Relaxed crystal structures

Ac2CuO4 (I4/mmm), relaxed in r2SCAN+U:
{"group": "I4/mmm", "cell": {"a": 4.095, "c": 13.187}, "sites": [["Ac", "4e", 0, 0, 0.3528], ["Cu", "2a", 0, 0, 0], ["O", "4c", 0, 0.5, 0], ["O", "4d", 0, 0.5, 0.25]]}

Ac2CuO4 (I4/mmm), relaxed in r2SCAN+U:
{"group": "I4/mmm", "cell": {"a": 3.852, "c": 13.794}, "sites": [["Cu", "2a", 0, 0, 0], ["Ac", "4e", 0, 0, 0.362], ["O", "4c", 0, 0.5, 0], ["O", "4e", 0, 0, 0.1816]]}

Ac2CuO4 (P4/nmm), relaxed in r2SCAN+U:
{"group": "P4/nmm", "origin": 2, "cell": {"a": 3.999, "c": 13.359}, "sites": [["Ac", "2c", 0.25, 0.25, 0.1036], ["Ac", "2c", 0.25, 0.25, 0.3866], ["Cu", "2c", 0.25, 0.25, 0.741], ["O", "4f", 0.75, 0.25, 0.2533], ["O", "2c", 0.25, 0.25, 0.5704], ["O", "2a", 0.75, 0.25, 0]]}
